Relaxed surfaces of Ba2AlGe2 (Ibam)

Miller indices refer to the conventional cell with roughly a = 7.2 Å, b = 13.9 Å, c = 6.6 Å. A slab's termination, or an adsorbate's site, needn't be the most stable one. Unless it was free, the lattice is the bulk crystal's, which may come from another functional.

A (010) slab with H added as an adsorbate (Al4Ba8Ge8H), relaxed in r2SCAN with the first 14 atoms held:
21
Lattice="6.4832 0 0 0 7.1394 0 0 0 26.6773" pbc="T T F"
Ba 3.242 1.454 6.663
Ba 0 5.685 6.663
Ge 0 2.138 7.2
Ge 3.242 5.001 7.2
Al 1.621 3.57 8.666
Al 4.862 3.57 8.666
Ge 3.242 2.139 10.069
Ge 0 5 10.069
Ba 0 1.327 10.593
Ba 3.242 5.813 10.593
Ba 3.242 2.243 13.584
Ba 0 4.897 13.584
Ge 0 1.43 14.109
Ge 3.242 5.709 14.109
Al 1.566 7.118 15.494
Al 4.917 7.118 15.494
Ge 3.242 1.508 16.934
Ge 0 5.753 17.038
Ba 0 2.162 17.473
Ba 3.242 5.112 17.482
H 3.242 0.68 18.305
